Relaxed structures: P4/nmm Bi2OS2(001) on F-43m InSb(110)

6 cells of Bi2OS2(001) on 3 of InSb(110), with [100] along [1-1-2]; the film is strained by +1.2% and −4.6% in the plane and +1.6% along its normal. The learned potential PET-MAD placed the film on the substrate, for up to three pairs of terminations. DFT then relaxed up to 6 Å on each side of the interface, with the rest of the substrate held and the rest of the film rigid, and the same atoms of each slab alone.

The strained slab of P4/nmm Bi2OS2(001) alone (48 Bi, 24 O and 48 S atoms), relaxed in r2SCAN+rVV10:
120
Lattice="4.6157 6.5275 0 -9.2313 6.5275 0 0 0 38.4" pbc="T T F"
S 0.496 2.344 6.554
S -2.581 4.519 6.554
S 2.804 5.607 6.554
S -5.658 6.695 6.554
S -0.273 7.783 6.554
S -3.35 9.959 6.554
Bi -2.198 1.801 6.989
Bi -5.275 3.976 6.989
Bi 0.11 5.064 6.989
Bi -8.352 6.152 6.989
Bi -2.967 7.24 6.989
Bi -6.044 9.416 6.989
S -2.197 1.8 9.479
S -5.274 3.976 9.479
S 0.111 5.064 9.479
S -8.351 6.152 9.479
S -2.966 7.24 9.479
S -6.043 9.415 9.479
Bi 0.496 2.345 10.853
Bi -2.581 4.52 10.853
Bi 2.804 5.608 10.853
Bi -5.658 6.696 10.853
Bi -0.273 7.784 10.853
Bi -3.35 9.96 10.853
O -0.659 0.71 12.099
O -3.736 2.886 12.099
O 1.649 3.974 12.099
O -6.813 5.062 12.099
O -1.428 6.15 12.099
O -4.505 8.326 12.099
O -1.042 3.432 12.167
O -4.119 5.608 12.167
O 1.266 6.696 12.167
O -7.196 7.784 12.167
O -1.811 8.872 12.167
O -4.889 11.047 12.167
Bi -2.192 1.803 13.413
Bi -5.269 3.978 13.413
Bi 0.116 5.066 13.413
Bi -8.346 6.154 13.413
Bi -2.961 7.242 13.413
Bi -6.038 9.418 13.413
S 0.497 2.345 14.796
S -2.58 4.521 14.796
S 2.805 5.609 14.796
S -5.657 6.697 14.796
S -0.272 7.784 14.796
S -3.349 9.96 14.796
Bi 0.494 2.34 17.308
Bi -2.583 4.516 17.308
Bi 2.802 5.604 17.308
Bi -5.66 6.692 17.308
Bi -0.275 7.78 17.308
Bi -3.353 9.955 17.308
S -2.2 1.794 17.735
S -5.277 3.97 17.735
S 0.108 5.057 17.735
S -8.354 6.145 17.735
S -2.969 7.233 17.735
S -6.046 9.409 17.735
S 0.496 2.344 20.667
S -2.581 4.519 20.667
S 2.804 5.607 20.667
S -5.658 6.695 20.667
S -0.273 7.783 20.667
S -3.35 9.959 20.667
Bi -2.195 1.801 21.093
Bi -5.272 3.977 21.093
Bi 0.113 5.065 21.093
Bi -8.349 6.153 21.093
Bi -2.964 7.241 21.093
Bi -6.041 9.416 21.093
S -2.196 1.799 23.605
S -5.273 3.975 23.605
S 0.112 5.063 23.605
S -8.351 6.151 23.605
S -2.966 7.239 23.605
S -6.043 9.415 23.605
Bi 0.496 2.345 24.989
Bi -2.581 4.52 24.989
Bi 2.804 5.608 24.989
Bi -5.658 6.696 24.989
Bi -0.273 7.784 24.989
Bi -3.35 9.96 24.989
O -0.659 0.71 26.235
O -3.736 2.886 26.235
O 1.649 3.974 26.235
O -6.813 5.062 26.235
O -1.428 6.15 26.235
O -4.505 8.326 26.235
O -1.042 3.432 26.303
O -4.119 5.608 26.303
O 1.266 6.696 26.303
O -7.196 7.784 26.303
O -1.811 8.872 26.303
O -4.889 11.047 26.303
Bi -2.192 1.803 27.549
Bi -5.269 3.978 27.549
Bi 0.116 5.066 27.549
Bi -8.346 6.154 27.549
Bi -2.961 7.242 27.549
Bi -6.038 9.418 27.549
S 0.499 2.348 28.914
S -2.578 4.523 28.914
S 2.807 5.611 28.914
S -5.655 6.699 28.914
S -0.27 7.787 28.914
S -3.347 9.963 28.914
Bi 0.49 2.347 31.41
Bi -2.587 4.522 31.41
Bi 2.798 5.61 31.41
Bi -5.664 6.698 31.41
Bi -0.279 7.786 31.41
Bi -3.357 9.962 31.41
S -2.196 1.8 31.835
S -5.273 3.976 31.835
S 0.112 5.064 31.835
S -8.35 6.152 31.835
S -2.965 7.24 31.835
S -6.042 9.415 31.835
